Relaxed surfaces of Y4As3 (I-43d)

Miller indices refer to the conventional cell with roughly a = 8.6 Å. A slab's termination, or an adsorbate's site, needn't be the most stable one. Unless it was free, the lattice is the bulk crystal's, which may come from another functional.

A (211) slab (18 As and 24 Y atoms), relaxed in RPBE with the first 18 atoms held:
42
Lattice="7.6163 0 0 0 12.4374 0 0 0 25.7081" pbc="T T F"
Y 3.471 0 10.877
Y 7.279 6.219 10.877
Y 4.74 8.501 11.24
Y 0.932 10.155 11.24
Y 2.282 3.109 11.718
Y 6.09 3.109 11.718
As 0.635 0.777 12.167
As 4.443 5.441 12.167
Y 2.201 7.046 13.036
Y 6.009 11.611 13.036
As 6.982 8.551 13.064
As 3.173 10.105 13.064
As 4.443 1.555 13.513
As 0.635 4.664 13.513
Y 2.201 0 14.468
Y 6.009 6.219 14.468
Y 7.279 2.283 14.831
Y 3.471 3.936 14.831
Y 2.263 2.025 7.89
Y 6.071 4.194 7.89
Y 7.44 9.186 8.312
Y 3.632 9.47 8.312
As 5.539 7.055 8.478
As 1.731 11.601 8.478
Y 7.148 0.792 9.506
As 4.466 2.422 9.488
As 0.658 3.797 9.488
Y 3.339 5.427 9.506
As 1.905 7.842 9.909
As 5.713 10.814 9.909
Y 0.976 9.259 15.579
Y 4.785 9.397 15.579
As 3.043 6.953 15.746
As 6.851 11.703 15.746
Y 4.602 0.95 16.594
Y 0.794 5.269 16.594
As 1.984 2.426 16.706
As 5.792 3.792 16.706
As 6.765 7.668 17.092
As 2.957 10.989 17.092
Y 0.869 0.177 17.747
Y 4.677 6.042 17.747

A (211) slab (18 As and 24 Y atoms), relaxed in RPBE with the first 20 atoms held:
42
Lattice="7.6163 0 0 0 12.4374 0 0 0 25.7081" pbc="T T F"
Y 2.263 2.025 6.64
Y 6.071 4.194 6.64
Y 7.44 9.186 7.062
Y 3.632 9.47 7.062
As 5.539 7.055 7.228
As 1.731 11.601 7.228
As 4.466 2.422 8.238
As 0.658 3.797 8.238
Y 7.148 0.792 8.256
Y 3.339 5.427 8.256
As 1.905 7.842 8.659
As 5.713 10.814 8.659
Y 3.471 0 9.627
Y 7.279 6.219 9.627
Y 4.74 8.501 9.99
Y 0.932 10.155 9.99
Y 2.282 3.109 10.468
Y 6.09 3.109 10.468
As 0.635 0.777 10.917
As 4.443 5.441 10.917
Y 2.161 7.105 11.822
Y 5.969 11.551 11.822
As 7.063 8.592 11.875
As 3.255 10.065 11.875
As 4.449 1.545 12.306
As 0.641 4.673 12.306
Y 6.002 6.284 13.158
Y 2.193 12.372 13.158
Y 7.283 2.22 13.555
Y 3.475 3.999 13.555
Y 0.974 9.257 14.433
Y 4.782 9.4 14.433
As 3.035 6.962 14.526
As 6.843 11.694 14.526
Y 4.579 0.97 15.318
Y 0.771 5.249 15.318
As 1.997 2.465 15.44
As 5.805 3.754 15.44
As 6.753 7.641 15.874
As 2.945 11.015 15.874
Y 0.873 0.229 16.489
Y 4.681 5.99 16.489

A (211) slab with O added as an adsorbate (18 As, 1 O and 24 Y atoms), relaxed in RPBE with the first 22 atoms held:
43
Lattice="7.6163 0 0 0 12.4374 0 0 0 25.7081" pbc="T T F"
Y 0.869 0.177 6.711
Y 4.677 6.042 6.711
As 6.765 7.668 7.366
As 2.957 10.989 7.366
As 1.984 2.426 7.752
As 5.792 3.792 7.752
Y 4.602 0.95 7.864
Y 0.794 5.269 7.864
As 3.043 6.953 8.713
As 6.851 11.703 8.713
Y 0.976 9.259 8.879
Y 4.785 9.397 8.879
Y 7.279 2.283 9.627
Y 3.471 3.936 9.627
Y 2.201 0 9.99
Y 6.009 6.219 9.99
As 4.443 1.555 10.945
As 0.635 4.664 10.945
Y 2.201 7.046 11.423
As 6.982 8.551 11.394
As 3.173 10.105 11.394
Y 6.009 11.611 11.423
As 4.465 5.445 12.341
As 0.625 0.728 12.384
Y 2.386 3.011 12.712
Y 6.183 3.124 12.765
Y 4.708 8.477 13.149
Y 0.898 10.142 13.184
Y 7.232 6.315 13.694
Y 3.463 12.383 13.745
As 1.966 7.843 14.522
As 5.704 10.729 14.589
As 0.823 4.043 14.803
As 4.447 2.405 14.981
Y 3.439 5.448 15.026
Y 7.095 0.685 15.145
As 1.765 11.487 16.014
As 5.596 6.995 16.124
Y 7.5 9.138 16.166
Y 3.682 9.369 16.195
Y 2.015 2.068 16.587
Y 6.337 3.793 16.6
O 7.499 2.03 16.996

A (211) slab with O added as an adsorbate (18 As, 1 O and 24 Y atoms), relaxed in RPBE with the first 20 atoms held:
43
Lattice="7.6163 0 0 0 12.4374 0 0 0 25.7081" pbc="T T F"
Y 2.263 2.025 6.64
Y 6.071 4.194 6.64
Y 7.44 9.186 7.062
Y 3.632 9.47 7.062
As 5.539 7.055 7.228
As 1.731 11.601 7.228
As 4.466 2.422 8.238
As 0.658 3.797 8.238
Y 7.148 0.792 8.256
Y 3.339 5.427 8.256
As 1.905 7.842 8.659
As 5.713 10.814 8.659
Y 3.471 0 9.627
Y 7.279 6.219 9.627
Y 4.74 8.501 9.99
Y 0.932 10.155 9.99
Y 2.282 3.109 10.468
Y 6.09 3.109 10.468
As 0.635 0.777 10.917
As 4.443 5.441 10.917
Y 2.171 7.076 11.84
Y 5.942 11.537 11.765
As 7.074 8.557 11.862
As 3.223 10.063 11.923
As 4.4 1.555 12.157
As 0.619 4.646 12.325
Y 5.965 6.269 13.165
Y 2.271 0.024 13.285
Y 7.163 2.166 13.526
Y 3.468 3.858 13.641
Y 0.959 9.262 14.412
As 6.809 11.691 14.43
Y 4.718 9.396 14.482
As 3.023 6.909 14.559
Y 0.75 5.193 15.31
As 1.884 2.341 15.431
As 5.77 3.794 15.406
As 6.754 7.64 15.859
As 2.851 10.99 15.923
Y 4.762 0.814 16.044
Y 4.699 6.013 16.526
Y 0.513 0.214 16.703
O 6.245 0.634 17.448

A (211) slab (18 As and 24 Y atoms), relaxed in RPBE with the first 22 atoms held:
42
Lattice="7.6163 0 0 0 12.4374 0 0 0 25.7081" pbc="T T F"
Y 0.869 0.177 6.711
Y 4.677 6.042 6.711
As 6.765 7.668 7.366
As 2.957 10.989 7.366
As 1.984 2.426 7.752
As 5.792 3.792 7.752
Y 4.602 0.95 7.864
Y 0.794 5.269 7.864
As 3.043 6.953 8.713
As 6.851 11.703 8.713
Y 0.976 9.259 8.879
Y 4.785 9.397 8.879
Y 7.279 2.283 9.627
Y 3.471 3.936 9.627
Y 2.201 0 9.99
Y 6.009 6.219 9.99
As 4.443 1.555 10.945
As 0.635 4.664 10.945
Y 2.201 7.046 11.423
As 6.982 8.551 11.394
As 3.173 10.105 11.394
Y 6.009 11.611 11.423
As 0.627 0.765 12.316
As 4.436 5.453 12.316
Y 2.329 3.054 12.73
Y 6.137 3.163 12.731
Y 4.724 8.478 13.181
Y 0.915 10.176 13.181
Y 7.296 6.237 13.691
Y 3.488 12.416 13.691
As 1.926 7.863 14.548
As 5.733 10.79 14.55
Y 7.16 0.789 14.971
As 4.506 2.418 14.973
As 0.701 3.8 14.971
Y 3.352 5.425 14.97
As 5.555 7.053 16.03
As 1.746 11.596 16.029
Y 7.469 9.193 16.155
Y 3.661 9.457 16.156
Y 2.289 2.037 16.58
Y 6.101 4.175 16.579
